Relaxed crystal structures

BeSiB2As4 (I-4), relaxed in r2SCAN+rVV10:
{"group": "I-4", "cell": {"a": 5.071, "c": 10.001}, "sites": [["B", "2a", 0, 0, 0], ["B", "2c", 0, 0.5, 0.25], ["Be", "2b", 0, 0, 0.5], ["Si", "2d", 0, 0.5, 0.75], ["As", "8g", 0.2815, 0.239, 0.619]]}

RuAsTe (P21/c), relaxed in r2SCAN+rVV10:
{"group": "P2_1/c", "cell": {"a": 6.372, "b": 6.31, "c": 6.42, "beta": 113.49}, "sites": [["Ru", "4e", 0.2846, 0.0087, 0.2943], ["As", "4e", 0.3533, 0.3562, 0.1693], ["Te", "4e", 0.1563, 0.6247, 0.3659]]}

Be3Si3B2As8 (P-4), relaxed in r2SCAN+rVV10:
{"group": "P-4", "cell": {"a": 5.165, "c": 10.445}, "sites": [["B", "1a", 0, 0, 0], ["B", "1c", 0.5, 0.5, 0], ["Si", "1b", 0, 0, 0.5], ["Be", "1d", 0.5, 0.5, 0.5], ["Be", "2g", 0, 0.5, 0.2395], ["Si", "2g", 0, 0.5, 0.758], ["As", "4h", 0.2408, 0.2609, 0.1105], ["As", "4h", 0.2496, 0.728, 0.3703]]}

Be2Si2BAs5 (I-42d), relaxed in r2SCAN+rVV10:
{"group": "I-42d", "cell": {"a": 5.195, "c": 52.442}, "sites": [["B", "4a", 0, 0, 0], ["B", "4b", 0, 0, 0.5], ["Be", "8c", 0, 0, 0.2023], ["Be", "8c", 0, 0, 0.4007], ["Si", "8c", 0, 0, 0.0992], ["Si", "8c", 0, 0, 0.298], ["As", "16e", 0.2406, 0.2608, 0.022], ["As", "16e", 0.2504, 0.7291, 0.0735], ["As", "8d", 0.2695, 0.25, 0.125]]}
